Relaxed surfaces of CaSc2O4 (Pnma)

Miller indices refer to the conventional cell with roughly a = 9.5 Å, b = 3.1 Å, c = 11.1 Å. A slab's termination, or an adsorbate's site, needn't be the most stable one. Unless it was free, the lattice is the bulk crystal's, which may come from another functional.

A (001) slab (8 Ca, 32 O and 16 Sc atoms), relaxed in r2SCAN with the first 32 atoms held:
56
Lattice="3.1376 0 0 0 9.4394 0 0 0 36.4552" pbc="T T F"
O 2.353 2.759 11.814
O 0.784 0.208 12.303
O 0.784 4.928 13.057
O 2.353 7.479 13.546
Ca 0.784 2.413 13.76
Sc 0.784 8.777 14.207
Sc 2.353 5.477 14.266
O 2.353 0.755 14.615
O 2.353 3.554 15.188
O 0.784 5.886 15.72
O 0.784 8.684 16.293
Sc 0.784 3.963 16.641
Sc 2.353 0.662 16.701
Ca 2.353 7.026 17.148
O 0.784 1.96 17.362
O 2.353 4.512 17.85
O 2.353 9.232 18.605
O 0.784 6.68 19.094
Ca 2.353 2.306 19.307
Sc 2.353 5.382 19.754
Sc 0.784 8.682 19.814
O 0.784 3.965 20.162
O 0.784 1.166 20.735
O 2.353 8.274 21.267
O 2.353 5.475 21.84
Sc 2.353 0.757 22.189
Sc 0.784 4.058 22.248
Ca 0.784 7.133 22.696
O 2.353 2.759 22.909
O 0.784 0.208 23.398
O 0.784 4.928 24.152
O 2.353 7.479 24.641
O 2.353 0.164 7.65
O 0.784 6.72 8.237
Ca 2.353 2.249 8.408
Sc 0.784 8.781 8.574
Sc 2.353 5.59 8.735
O 0.784 4.018 8.815
O 0.784 1.28 9.745
O 2.353 8.306 10.188
O 2.353 5.438 10.739
Sc 2.353 0.716 11.109
Sc 0.784 4.035 11.158
Ca 0.784 7.194 11.541
Ca 0.784 2.474 24.914
Sc 2.353 5.435 25.346
Sc 0.784 8.755 25.297
O 2.353 0.718 25.716
O 2.353 3.586 26.267
O 0.784 5.999 26.711
O 0.784 8.738 27.64
Sc 2.353 0.87 27.72
Sc 0.784 4.062 27.881
Ca 2.353 6.969 28.047
O 0.784 2 28.218
O 2.353 4.884 28.805
